Relaxed structures from a DFT study of these cases:
- the reaction N-H* + HfCp2Me2 → N-Hf(C5H5)Me2* + CpH (HfCp2Me2 = bis(cyclopentadienyl)dimethylhafnium) on amorphous Si3N4 with 4.3 NH2 and 4.3 NH per nm²
- the reaction N-H* + HfCp2Me2 → N-Hf(C5H5)2Me* + CH4 (HfCp2Me2 = bis(cyclopentadienyl)dimethylhafnium) on amorphous Si3N4 with 4.3 NH2 and 4.3 NH per nm²
- bis(cyclopentadienyl)dimethylhafnium adsorbed on amorphous Si3N4 with 4.3 NH2 and 4.3 NH per nm²

They can include metastable forms and reference structures, such as a clean host or a free molecule. Learned potentials proposed many of the starting structures, and made any amorphous part.

A slab (C11H40HfN46Si31), relaxed in r2SCAN+rVV10 with the first 39 atoms held:
129
Lattice="10.7284 0 0 0.5929 10.8538 0 0 0 30" pbc="T T F"
H 2.188 4.547 6
H 5.754 2.33 6.18
H 10.494 4.26 6.169
H 3.997 7.335 6.398
H 6.981 8.052 6.418
H 3.483 2.948 6.589
H 6.258 10.457 6.727
H 5.228 4.858 6.786
Si 1.007 4.578 6.898
H 1.956 8.568 7.009
H 10.335 1.802 7.178
N 3.734 6.919 7.282
Si 5.192 1.868 7.478
N 3.711 2.662 7.536
N 8.811 6.255 7.483
H 2.967 10.382 7.474
N 5.474 0.144 7.553
H 8.732 0.884 7.606
H 11.187 8.916 7.608
N 0.959 6.191 7.706
Si 7.428 7.49 7.714
N 8.138 0.096 7.828
Si 4.791 5.75 7.882
Si 2.231 7.385 7.867
N 10.335 8.554 8.019
N 1.193 3.546 8.276
Si 10.277 6.88 8.401
N 3.258 10.443 8.433
Si 10.619 2.415 8.501
N 6.178 6.616 8.522
Si 6.696 0.455 8.708
N 6.376 2.136 8.84
Si 2.89 3.427 8.774
Si 9.291 9.658 8.783
Si 8.696 4.95 8.914
N 7.897 8.588 8.904
N 9.094 3.269 8.985
N 3.942 4.813 9.137
N 2.371 7.853 9.543
Si 2.256 0.795 9.614
N 0.533 1.134 9.561
Si 3.483 9.26 9.625
Si 7.497 3.029 9.838
N 9.803 5.96 9.79
N 7.275 4.74 9.894
N 3.07 2.262 9.999
N 4.979 8.628 9.988
Si 6.641 8.914 10.038
Si 6.428 6.202 10.216
N 7.098 10.529 10.344
N 9.638 10.51 10.323
Si 3.915 5.102 10.821
N 3.418 10.557 10.804
Si 10.519 0.264 10.899
Si 1.961 7.074 11.102
N 7.039 7.589 11.096
N 5.012 6.287 11.246
N 2.291 5.353 11.268
N 7.789 2.458 11.458
Si 10.035 5.747 11.457
Si 8.415 10.326 11.516
Si 3.648 2.454 11.623
N 4.629 3.798 11.598
Si 4.705 7.95 11.599
N 0.96 9.676 11.606
N 10.532 4.116 11.837
N 11.107 7.06 11.76
N 3.039 7.998 12.141
N 4.738 1.273 12.234
Si 4.374 10.714 12.249
N 10.48 1.354 12.269
Si 9.436 2.775 12.278
Si 1.469 4.271 12.401
Si 10.626 8.575 12.427
N 8.94 8.854 12.399
Si 6.448 1.779 12.538
H 5.077 4.034 12.477
N 8.74 6.031 12.534
N 2.222 2.7 12.587
Si 7.886 7.493 12.577
N 5.264 9.287 12.571
Si 2.142 9.374 12.834
N 7.373 0.388 12.899
Si 1.267 1.401 13.227
H 8.552 5.309 13.222
N 2.948 10.836 13.313
H 5.791 9.153 13.423
H 6.031 7 13.741
H 7.799 10.669 13.715
N 6.188 2.84 13.848
N 9.001 3.204 13.903
N 0.86 8.83 13.871
N 1.629 4.999 13.956
N 6.903 7.469 13.999
H 1.33 5.958 14.061
H 6.869 3.492 14.202
H 8.526 2.474 14.423
H 5.331 2.803 14.375
H 9.837 3.442 14.427
H 3.91 7.396 14.639
H 0.94 8.241 14.686
N 0.779 1.821 14.836
H 1.371 4.438 14.756
H 9.107 9.386 14.889
H 10.712 1.285 15.164
H 9.79 6.845 15.343
H 4.72 9.849 15.392
H 1.527 1.695 15.507
C 4.292 7.671 15.614
H 6.102 4.792 15.788
C 8.928 8.846 15.806
H 7.859 4.879 15.947
C 4.736 8.96 16.007
Hf 6.798 7.508 16.063
C 9.317 7.511 16.052
C 6.916 5.271 16.341
H 4.186 5.76 16.733
C 4.429 6.809 16.719
C 8.261 9.326 16.953
H 7.845 10.315 17.076
H 6.827 4.94 17.382
C 8.916 7.171 17.365
C 5.127 8.888 17.363
H 9.062 6.217 17.844
C 4.957 7.556 17.8
C 8.259 8.289 17.923
H 5.505 9.707 17.956
H 5.187 7.172 18.783
H 7.829 8.345 18.912

A slab (C7H38HfN46Si31), relaxed in r2SCAN+rVV10 with the first 39 atoms held:
123
Lattice="10.7284 0 0 0.5929 10.8538 0 0 0 30" pbc="T T F"
H 2.188 4.547 6
H 5.754 2.33 6.18
H 10.494 4.261 6.169
H 3.997 7.335 6.398
H 6.981 8.052 6.417
H 3.483 2.948 6.589
H 6.258 10.457 6.727
H 5.228 4.859 6.786
Si 1.007 4.577 6.898
H 1.956 8.568 7.009
H 10.335 1.802 7.178
N 3.734 6.919 7.282
Si 5.192 1.868 7.478
N 3.711 2.662 7.536
N 8.811 6.255 7.483
H 2.967 10.382 7.474
N 5.474 0.144 7.553
H 8.732 0.884 7.606
H 11.187 8.916 7.608
N 0.959 6.191 7.706
Si 7.428 7.49 7.714
N 8.138 0.096 7.828
Si 4.791 5.75 7.882
Si 2.231 7.385 7.867
N 10.335 8.554 8.019
N 1.193 3.546 8.275
Si 10.277 6.88 8.401
N 3.258 10.443 8.433
Si 10.619 2.415 8.501
N 6.178 6.616 8.522
Si 6.697 0.455 8.707
N 6.376 2.136 8.839
Si 2.889 3.427 8.774
Si 9.291 9.658 8.783
Si 8.696 4.95 8.914
N 7.897 8.588 8.904
N 9.094 3.269 8.985
N 3.942 4.813 9.137
N 2.371 7.853 9.543
Si 2.261 0.797 9.61
N 0.544 1.15 9.565
Si 3.479 9.259 9.637
Si 7.493 3.033 9.844
N 9.787 5.978 9.788
N 7.275 4.747 9.893
N 3.078 2.263 9.997
N 4.978 8.631 9.993
Si 6.627 8.924 10.022
Si 6.417 6.205 10.225
N 7.101 10.532 10.34
N 9.654 10.548 10.287
Si 3.923 5.079 10.824
N 3.407 10.564 10.805
Si 10.529 0.274 10.893
Si 1.998 7.062 11.11
N 5.004 6.272 11.236
N 6.959 7.634 11.161
N 2.307 5.334 11.285
Si 10.032 5.748 11.445
N 7.774 2.467 11.47
Si 8.441 10.306 11.469
Si 3.641 2.441 11.623
N 4.644 3.775 11.615
Si 4.77 7.945 11.635
N 0.977 9.684 11.593
N 10.519 4.112 11.794
N 0.411 7.029 11.766
N 3.068 8.012 12.133
N 4.724 1.248 12.222
N 10.453 1.354 12.278
Si 9.422 2.792 12.269
N 9.01 8.838 12.254
Si 4.338 10.703 12.265
Si 1.445 4.26 12.395
Si 10.666 8.561 12.386
Si 6.43 1.73 12.523
H 4.97 4.063 12.531
N 8.699 6.021 12.496
N 2.212 2.696 12.588
Si 7.945 7.532 12.573
N 5.196 9.281 12.683
Si 2.146 9.362 12.834
N 7.251 0.251 12.857
H 6.142 9.489 12.97
Si 1.247 1.4 13.236
H 8.624 5.345 13.253
N 2.918 10.838 13.32
H 7.777 0.16 13.714
N 6.266 2.672 13.94
N 9.017 3.263 13.889
H 5.496 5.241 13.918
N 0.854 8.805 13.859
N 1.481 4.95 13.971
H 6.805 3.51 14.09
H 0.975 5.81 14.128
N 7.263 7.793 14.125
H 3.922 5.984 14.214
H 8.461 2.628 14.449
H 5.352 2.732 14.359
H 9.859 3.482 14.413
H 7.475 8.762 14.359
H 0.96 8.115 14.589
H 1.358 4.305 14.74
C 4.828 5.623 14.706
N 0.768 1.817 14.845
H 10.67 1.331 15.168
H 4.543 4.778 15.344
H 4.493 9.61 15.381
H 1.504 1.652 15.522
Hf 6.208 7.005 15.677
H 8 4.915 15.803
C 4.854 9.035 16.223
C 7.637 5.583 16.597
H 3.215 7.562 16.552
H 6.844 9.946 16.643
C 4.182 7.949 16.835
C 6.098 9.199 16.877
H 8.523 6.068 17.024
H 7.202 4.955 17.382
C 5.011 7.447 17.866
C 6.196 8.214 17.892
H 4.796 6.597 18.496
H 7.032 8.064 18.557

A slab (C7H38HfN46Si31), relaxed in r2SCAN+rVV10 with the first 39 atoms held:
123
Lattice="10.7284 0 0 0.5929 10.8538 0 0 0 30" pbc="T T F"
H 2.188 4.547 6
H 5.754 2.33 6.18
H 10.494 4.26 6.169
H 3.997 7.335 6.398
H 6.981 8.052 6.418
H 3.483 2.948 6.589
H 6.258 10.457 6.727
H 5.228 4.858 6.786
Si 1.007 4.578 6.898
H 1.956 8.568 7.009
H 10.335 1.802 7.178
N 3.734 6.919 7.282
Si 5.192 1.868 7.478
N 3.711 2.662 7.536
N 8.811 6.255 7.483
H 2.967 10.382 7.474
N 5.474 0.144 7.553
H 8.732 0.884 7.606
H 11.187 8.916 7.608
N 0.959 6.191 7.706
Si 7.428 7.49 7.714
N 8.138 0.096 7.828
Si 4.791 5.75 7.882
Si 2.231 7.385 7.867
N 10.335 8.554 8.019
N 1.193 3.546 8.275
Si 10.277 6.88 8.401
N 3.258 10.443 8.433
Si 10.619 2.415 8.501
N 6.178 6.616 8.522
Si 6.696 0.455 8.708
N 6.376 2.136 8.839
Si 2.89 3.427 8.774
Si 9.291 9.658 8.783
Si 8.696 4.95 8.914
N 7.897 8.588 8.904
N 9.094 3.269 8.985
N 3.942 4.813 9.137
N 2.371 7.853 9.543
Si 2.26 0.798 9.611
N 0.542 1.151 9.568
Si 3.466 9.262 9.646
Si 7.493 3.031 9.844
N 9.795 5.966 9.783
N 7.273 4.748 9.895
N 3.082 2.261 9.993
N 4.973 8.655 10.02
Si 6.624 8.932 10.006
Si 6.408 6.201 10.223
N 7.097 10.535 10.337
N 9.648 10.548 10.289
Si 3.92 5.068 10.826
N 3.405 10.568 10.812
Si 10.523 0.275 10.895
Si 2.005 7.07 11.109
N 4.997 6.26 11.233
N 6.909 7.653 11.163
N 2.313 5.34 11.302
Si 10.051 5.75 11.444
N 7.771 2.458 11.467
Si 8.436 10.309 11.472
Si 3.636 2.428 11.624
N 4.637 3.761 11.607
Si 4.796 7.932 11.641
N 0.965 9.682 11.587
N 0.412 7.049 11.725
N 10.527 4.107 11.802
N 3.082 8.025 12.129
N 4.714 1.231 12.238
N 8.975 8.829 12.249
N 10.442 1.348 12.283
Si 9.424 2.791 12.274
Si 4.31 10.692 12.288
Si 1.449 4.259 12.406
Si 10.638 8.557 12.368
Si 6.428 1.741 12.529
H 5.063 4.015 12.492
N 8.726 6.044 12.481
N 2.202 2.676 12.572
Si 7.903 7.52 12.567
Si 2.117 9.347 12.839
N 5.216 9.26 12.789
H 6.189 9.576 12.785
N 7.254 0.267 12.853
Si 1.235 1.395 13.236
H 8.541 5.314 13.163
N 2.892 10.82 13.324
N 0.815 8.791 13.847
H 8.186 10.838 13.759
N 6.232 2.777 13.867
N 9.008 3.283 13.885
N 1.421 4.983 13.964
H 6.883 3.51 14.1
H 1.956 5.826 14.122
N 7.08 7.597 14.05
H 9.828 3.627 14.375
H 8.553 2.601 14.48
H 5.416 2.742 14.454
H 3.92 6.421 14.518
H 0.887 8.07 14.551
H 4.596 0.624 14.708
H 7.597 6.99 14.687
N 0.775 1.844 14.837
H 1.505 4.361 14.756
H 2.87 7.789 14.924
H 10.697 1.356 15.204
C 3.77 7.252 15.219
Hf 5.655 8.42 15.308
H 1.526 1.762 15.511
C 4.683 0.023 15.599
H 6.878 0.041 16.017
H 3.166 10.312 15.999
H 3.594 6.828 16.214
H 6.361 5.897 16.305
C 4.201 10.286 16.304
C 6.477 10.564 16.283
C 6.425 6.89 16.77
H 7.478 7.051 17.037
C 4.735 9.61 17.418
C 6.137 9.772 17.406
H 5.87 6.841 17.711
H 4.177 9.018 18.128
H 6.829 9.355 18.12

A slab (H28N46Si31), relaxed in r2SCAN+rVV10 with the first 39 atoms held:
105
Lattice="10.7284 0 0 0.5929 10.8538 0 0 0 30" pbc="T T F"
H 2.188 4.547 6
H 5.754 2.33 6.18
H 10.494 4.261 6.169
H 3.997 7.335 6.398
H 6.981 8.052 6.417
H 3.483 2.948 6.589
H 6.258 10.457 6.727
H 5.228 4.859 6.786
Si 1.007 4.577 6.898
H 1.956 8.568 7.009
H 10.335 1.802 7.178
N 3.734 6.919 7.282
Si 5.192 1.868 7.478
N 3.711 2.662 7.536
N 8.811 6.255 7.483
H 2.967 10.382 7.474
N 5.474 0.144 7.553
H 8.732 0.884 7.606
H 11.187 8.916 7.608
N 0.959 6.191 7.706
Si 7.428 7.49 7.714
N 8.138 0.096 7.828
Si 4.791 5.75 7.882
Si 2.231 7.385 7.867
N 10.335 8.554 8.019
N 1.193 3.546 8.275
Si 10.277 6.88 8.401
N 3.258 10.443 8.433
Si 10.619 2.415 8.501
N 6.178 6.616 8.522
Si 6.697 0.455 8.707
N 6.376 2.136 8.839
Si 2.889 3.427 8.774
Si 9.291 9.658 8.783
Si 8.696 4.95 8.914
N 7.897 8.588 8.904
N 9.094 3.269 8.985
N 3.942 4.813 9.137
N 2.371 7.853 9.543
Si 2.261 0.794 9.617
N 0.539 1.138 9.562
Si 3.486 9.261 9.628
Si 7.497 3.029 9.837
N 9.802 5.958 9.785
N 7.273 4.739 9.889
N 3.075 2.261 9.998
N 4.979 8.625 10
Si 6.639 8.917 10.04
Si 6.425 6.199 10.216
N 7.101 10.531 10.344
N 9.644 10.521 10.315
Si 3.918 5.097 10.823
N 3.427 10.558 10.808
Si 10.523 0.269 10.898
Si 1.96 7.071 11.098
N 7.037 7.589 11.098
N 5.013 6.282 11.248
N 2.294 5.35 11.276
Si 10.04 5.743 11.448
N 7.789 2.46 11.458
Si 8.424 10.34 11.51
Si 3.648 2.448 11.624
N 4.626 3.792 11.6
Si 4.701 7.943 11.616
N 0.966 9.687 11.614
N 11.104 7.063 11.74
N 10.531 4.111 11.821
N 3.032 7.988 12.148
N 4.739 1.27 12.244
N 10.476 1.355 12.27
Si 9.436 2.777 12.275
Si 4.377 10.704 12.264
Si 1.459 4.264 12.396
Si 10.636 8.576 12.417
N 8.958 8.867 12.373
Si 6.449 1.777 12.538
H 5.091 4.015 12.474
N 8.719 6.017 12.5
Si 7.924 7.508 12.539
N 2.216 2.693 12.584
N 5.263 9.276 12.587
Si 2.141 9.364 12.843
N 7.384 0.392 12.899
Si 1.265 1.392 13.228
H 8.623 5.348 13.255
N 2.944 10.827 13.318
H 5.759 9.111 13.457
H 7.843 10.67 13.717
N 6.199 2.881 13.822
N 9.022 3.214 13.909
N 0.857 8.798 13.875
N 1.474 5.01 13.952
H 1.895 5.923 14.033
N 7.055 7.639 14.041
H 6.951 3.447 14.184
H 6.476 6.849 14.3
H 5.416 2.76 14.442
H 9.855 3.535 14.395
H 8.639 2.448 14.452
H 0.954 8.086 14.584
N 0.785 1.806 14.839
H 1.669 4.43 14.753
H 7.647 7.873 14.828
H 10.696 1.298 15.155
H 1.525 1.634 15.51

A slab (C7H38HfN46Si31), relaxed in r2SCAN+rVV10 with the first 39 atoms held:
123
Lattice="10.7284 0 0 0.5929 10.8538 0 0 0 30" pbc="T T F"
H 2.188 4.547 6
H 5.754 2.33 6.18
H 10.494 4.261 6.169
H 3.997 7.335 6.398
H 6.981 8.052 6.417
H 3.483 2.948 6.589
H 6.258 10.457 6.727
H 5.228 4.859 6.786
Si 1.007 4.577 6.898
H 1.956 8.568 7.009
H 10.335 1.802 7.178
N 3.734 6.919 7.282
Si 5.192 1.868 7.478
N 3.711 2.662 7.536
N 8.811 6.255 7.483
H 2.967 10.382 7.474
N 5.474 0.144 7.553
H 8.732 0.884 7.606
H 11.187 8.916 7.608
N 0.959 6.191 7.706
Si 7.428 7.49 7.714
N 8.138 0.096 7.828
Si 4.791 5.75 7.882
Si 2.231 7.385 7.867
N 10.335 8.554 8.019
N 1.193 3.546 8.275
Si 10.277 6.88 8.401
N 3.258 10.443 8.433
Si 10.619 2.415 8.501
N 6.178 6.616 8.522
Si 6.697 0.455 8.707
N 6.376 2.136 8.839
Si 2.889 3.427 8.774
Si 9.291 9.658 8.783
Si 8.696 4.95 8.914
N 7.897 8.588 8.904
N 9.094 3.269 8.985
N 3.942 4.813 9.137
N 2.371 7.853 9.543
Si 2.255 0.795 9.616
N 0.532 1.131 9.56
Si 3.485 9.26 9.627
Si 7.498 3.03 9.836
N 9.8 5.965 9.785
N 7.272 4.738 9.886
N 3.064 2.265 10.008
N 4.979 8.627 10
Si 6.641 8.913 10.038
Si 6.429 6.199 10.213
N 7.098 10.529 10.348
N 9.641 10.504 10.324
Si 3.916 5.098 10.824
N 3.423 10.558 10.805
Si 10.52 0.262 10.902
Si 1.958 7.067 11.104
N 7.053 7.584 11.081
N 5.017 6.282 11.248
N 2.291 5.344 11.273
Si 10.032 5.744 11.445
N 7.791 2.465 11.458
Si 8.418 10.325 11.517
Si 3.643 2.452 11.636
N 4.624 3.795 11.605
Si 4.701 7.941 11.609
N 0.958 9.675 11.616
N 10.528 4.111 11.799
N 11.105 7.053 11.767
N 3.037 7.988 12.147
N 4.743 1.273 12.246
N 10.482 1.355 12.269
Si 9.441 2.78 12.275
Si 4.381 10.707 12.25
Si 1.444 4.26 12.4
Si 10.625 8.572 12.44
N 8.938 8.856 12.411
Si 6.458 1.784 12.538
H 5.095 4.018 12.476
N 8.715 6.009 12.501
N 2.221 2.701 12.616
Si 7.896 7.489 12.554
N 5.278 9.279 12.57
Si 2.144 9.365 12.837
N 7.392 0.396 12.896
Si 1.264 1.385 13.245
H 8.611 5.334 13.25
N 2.958 10.822 13.314
H 5.695 9.118 13.476
H 7.916 10.699 13.738
N 6.213 2.88 13.829
N 9.047 3.233 13.908
H 6.265 6.714 13.936
N 0.865 8.818 13.879
N 1.394 4.952 13.979
N 6.964 7.46 14.013
H 1.384 5.958 14.059
H 6.968 3.448 14.186
H 9.886 3.577 14.372
H 8.678 2.479 14.475
H 5.441 2.757 14.464
H 1.96 4.527 14.696
H 0.928 8.197 14.671
N 0.76 1.723 14.857
H 6.139 10.848 15.002
H 10.666 1.205 15.137
H 1.483 1.551 15.545
H 9.722 8.927 15.742
H 4.184 9.145 15.651
C 6.087 10.267 15.912
H 9.7 7.179 16
Hf 7.096 7.971 15.972
C 9.261 8.13 16.339
C 5.045 9.374 16.263
H 7.235 5.292 16.495
H 5.534 5.725 16.706
C 6.56 6.048 16.922
H 7.332 0.026 17.019
C 7.014 10.303 16.985
H 9.556 8.286 17.381
C 5.327 8.865 17.554
H 6.68 6.021 18.009
C 6.537 9.443 17.999
H 4.729 8.15 18.097
H 7.038 9.227 18.93

A slab (C7H38HfN46Si31), relaxed in r2SCAN+rVV10 with the first 39 atoms held:
123
Lattice="10.7284 0 0 0.5929 10.8538 0 0 0 30" pbc="T T F"
H 2.188 4.547 6
H 5.754 2.33 6.18
H 10.494 4.26 6.169
H 3.997 7.335 6.398
H 6.981 8.052 6.418
H 3.483 2.948 6.589
H 6.258 10.457 6.727
H 5.228 4.858 6.786
Si 1.007 4.578 6.898
H 1.956 8.568 7.009
H 10.335 1.802 7.178
N 3.734 6.919 7.282
Si 5.192 1.868 7.478
N 3.711 2.662 7.536
N 8.811 6.255 7.483
H 2.967 10.382 7.474
N 5.474 0.144 7.553
H 8.732 0.884 7.606
H 11.187 8.916 7.608
N 0.959 6.191 7.706
Si 7.428 7.49 7.714
N 8.138 0.096 7.828
Si 4.791 5.75 7.882
Si 2.231 7.385 7.867
N 10.335 8.554 8.019
N 1.193 3.546 8.275
Si 10.277 6.88 8.401
N 3.258 10.443 8.433
Si 10.619 2.415 8.501
N 6.178 6.616 8.522
Si 6.696 0.455 8.708
N 6.376 2.136 8.839
Si 2.89 3.427 8.774
Si 9.291 9.658 8.783
Si 8.696 4.95 8.914
N 7.897 8.588 8.904
N 9.094 3.269 8.985
N 3.942 4.813 9.137
N 2.371 7.853 9.543
Si 2.26 0.795 9.616
N 0.539 1.141 9.565
Si 3.484 9.261 9.629
Si 7.497 3.029 9.838
N 9.802 5.953 9.785
N 7.272 4.74 9.888
N 3.077 2.26 9.996
N 4.978 8.628 10.004
Si 6.638 8.917 10.036
Si 6.429 6.201 10.218
N 7.098 10.531 10.338
N 9.644 10.526 10.313
Si 3.919 5.096 10.823
N 3.423 10.558 10.809
Si 10.521 0.276 10.9
Si 1.96 7.07 11.097
N 7.033 7.596 11.1
N 2.297 5.35 11.282
N 5.015 6.28 11.25
N 7.785 2.461 11.461
Si 10.03 5.748 11.453
Si 8.42 10.346 11.502
Si 3.642 2.448 11.624
N 4.626 3.789 11.599
Si 4.707 7.941 11.616
N 0.964 9.693 11.615
N 11.099 7.069 11.722
N 10.523 4.118 11.848
N 3.035 7.987 12.148
N 4.73 1.269 12.244
N 10.468 1.356 12.278
Si 9.427 2.779 12.29
Si 4.368 10.706 12.265
Si 1.457 4.269 12.403
Si 10.634 8.575 12.405
N 8.956 8.876 12.371
Si 6.439 1.783 12.536
H 5.091 4.016 12.472
N 8.707 6.029 12.5
N 2.21 2.692 12.578
Si 7.91 7.522 12.556
N 5.262 9.278 12.595
Si 2.137 9.361 12.842
N 7.369 0.394 12.89
Si 1.26 1.397 13.234
H 8.636 5.384 13.279
N 2.937 10.826 13.322
H 5.746 9.14 13.473
H 7.752 10.635 13.665
N 6.184 2.869 13.833
N 8.995 3.195 13.921
N 1.493 5.054 13.939
N 0.856 8.777 13.87
H 2.109 5.848 14.036
N 7.099 7.62 14.082
H 6.925 3.447 14.2
H 6.313 6.97 14.153
H 5.371 2.782 14.42
H 9.808 3.53 14.43
H 8.605 2.426 14.457
H 0.968 8.015 14.526
N 0.785 1.827 14.84
H 1.501 4.475 14.766
H 9.544 10.29 14.828
H 10.686 1.354 15.181
H 10.116 6.343 15.401
H 1.523 1.682 15.518
H 6.457 0.125 15.66
C 9.098 10.085 15.791
H 8.771 5.378 15.974
Hf 7.842 7.939 15.965
C 9.321 6.313 16.157
C 7.788 10.421 16.221
H 5.947 6.14 16.8
H 10.73 8.978 16.812
C 9.731 9.383 16.845
H 9.799 6.23 17.138
H 5.278 7.741 17.145
C 6.192 7.138 17.191
C 7.62 9.927 17.539
C 8.822 9.294 17.921
H 6.727 10.012 18.138
H 6.444 7.016 18.248
H 8.997 8.787 18.859

A slab (C12H44HfN46Si31), relaxed in r2SCAN+rVV10 with the first 39 atoms held:
134
Lattice="10.7284 0 0 0.5929 10.8538 0 0 0 30" pbc="T T F"
H 2.188 4.547 6
H 5.754 2.33 6.18
H 10.494 4.261 6.169
H 3.997 7.335 6.398
H 6.981 8.052 6.417
H 3.483 2.948 6.589
H 6.258 10.457 6.727
H 5.228 4.859 6.786
Si 1.007 4.577 6.898
H 1.956 8.568 7.009
H 10.335 1.802 7.178
N 3.734 6.919 7.282
Si 5.192 1.868 7.478
N 3.711 2.662 7.536
N 8.811 6.255 7.483
H 2.967 10.382 7.474
N 5.474 0.144 7.553
H 8.732 0.884 7.606
H 11.187 8.916 7.608
N 0.959 6.191 7.706
Si 7.428 7.49 7.714
N 8.138 0.096 7.828
Si 4.791 5.75 7.882
Si 2.231 7.385 7.867
N 10.335 8.554 8.019
N 1.193 3.546 8.275
Si 10.277 6.88 8.401
N 3.258 10.443 8.433
Si 10.619 2.415 8.501
N 6.178 6.616 8.522
Si 6.697 0.455 8.707
N 6.376 2.136 8.839
Si 2.889 3.427 8.774
Si 9.291 9.658 8.783
Si 8.696 4.95 8.914
N 7.897 8.588 8.904
N 9.094 3.269 8.985
N 3.942 4.813 9.137
N 2.371 7.853 9.543
Si 2.268 0.797 9.612
N 0.55 1.152 9.564
Si 3.48 9.259 9.634
Si 7.491 3.032 9.846
N 9.788 5.976 9.791
N 7.277 4.748 9.899
N 3.087 2.262 9.995
N 4.981 8.635 9.99
Si 6.631 8.929 10.028
Si 6.416 6.205 10.224
N 7.106 10.536 10.336
N 9.656 10.555 10.29
Si 3.92 5.079 10.819
N 3.422 10.562 10.806
Si 10.534 0.28 10.891
Si 1.989 7.065 11.105
N 4.997 6.275 11.222
N 6.951 7.634 11.169
N 2.304 5.34 11.281
N 7.776 2.459 11.469
Si 10.025 5.755 11.452
Si 8.444 10.335 11.475
Si 3.657 2.446 11.619
N 4.658 3.78 11.602
Si 4.759 7.942 11.621
N 0.979 9.682 11.572
N 10.51 4.118 11.815
N 0.402 7.04 11.759
N 3.06 8.01 12.128
N 4.735 1.255 12.232
N 10.477 1.359 12.279
Si 9.422 2.781 12.28
N 8.995 8.855 12.27
Si 4.358 10.707 12.267
Si 1.446 4.271 12.395
Si 10.656 8.574 12.376
H 4.983 4.077 12.516
N 8.71 6.052 12.519
Si 6.445 1.742 12.553
N 2.23 2.716 12.58
Si 7.924 7.552 12.586
N 5.196 9.27 12.674
Si 2.146 9.372 12.816
N 7.365 0.338 12.867
Si 1.269 1.42 13.226
H 8.575 5.353 13.244
H 6.069 9.334 13.176
N 2.923 10.846 13.309
H 7.947 10.686 13.739
H 5.688 5.233 13.78
N 0.847 8.837 13.841
N 8.994 3.224 13.903
H 3.993 5.801 13.866
N 6.226 2.654 13.981
N 1.495 4.988 13.966
H 0.979 5.851 14.078
N 7.217 7.809 14.141
H 6.819 3.436 14.211
H 5.281 2.794 14.299
H 8.5 2.515 14.434
H 9.833 3.457 14.426
C 4.889 5.581 14.446
H 0.909 8.22 14.636
H 1.296 4.353 14.728
H 7.932 8.317 14.675
N 0.842 1.902 14.833
H 9.85 10.742 14.969
H 4.636 4.781 15.151
H 3.915 9.597 15.228
H 0.099 1.362 15.252
H 1.639 1.863 15.46
H 2.705 7.199 15.477
Hf 5.863 7.176 15.553
H 7.72 5.23 16.039
C 4.095 8.865 16.004
H 7.398 10.731 16.135
C 9.674 10.784 16.054
C 3.432 7.621 16.154
H 9.183 0.985 16.35
C 8.327 10.28 16.46
H 0.971 9.957 16.708
C 7.166 5.848 16.762
C 10.623 9.899 16.795
C 5.036 8.979 17.058
H 5.678 9.826 17.245
C 3.952 6.982 17.3
C 8.491 9.262 17.33
H 6.617 5.173 17.425
H 7.918 6.36 17.372
C 9.916 9.017 17.528
H 3.679 5.998 17.651
H 7.705 8.712 17.83
C 4.947 7.811 17.856
H 10.323 8.243 18.165
H 5.538 7.59 18.732
